Crystal record: Hg3PAs (P-6m2)

Hg3PAs was derived from Zn3PAs (P-6m2; itself a randomly generated crystal) by replacing Zn by Hg.

How was it computed?
PBEsol: plane-wave DFT (VASP), gave the structure
SevenNet-l3i5: machine-learned potential, relaxed for itself

Computing times, on virtual CPUs of a shared server
Method | k-points | One run
PBEsol (VASP) | 9×9×5 | 44 s on 1 CPU
SCAN (VASP) | 9×9×5 | 4.9 min on 2 CPUs
SevenNet-l3i5 | n/a | under 1 s on 1 CPU
One run is the wall time to compute the 5-atom cell from scratch, at fixed geometry with those k-points, plus any analysis of its bands, orbitals and charges, which differs between methods.

A machine-learned potential finds that this structure, once disturbed, distorts and gains at least 179 meV per atom. The density of states is a broadened average over interpolated bands, and can be 20% or more from the value at the Fermi level itself. The formation energy's elemental references include orthorhombic P.

What does the calculation predict?
Method | Formation energy (eV/atom) | Volume per atom (Å³) | Density of states at E_F (states/eV per atom)
PBEsol | 0.239 | 25.61 | 0.29
SevenNet-l3i5 | 0.228 | 26.67 | n/a

It has no band gap in PBEsol.

What is known of its stability?
At 0 K, SevenNet-l3i5 finds it unstable, with imaginary vibration at the zone centre (down to 31i cm⁻¹). In PBEsol it is unstable against its elements.

Where are the atoms?
The crystal is hexagonal, P-6m2 (No. 187), with a = 4.283 Å, c = 8.061 Å. Its sites are P 1b (0, 0, 1/2); Hg 1f (2/3, 1/3, 1/2), 2g (0, 0, 0.179); As 1e (2/3, 1/3, 0).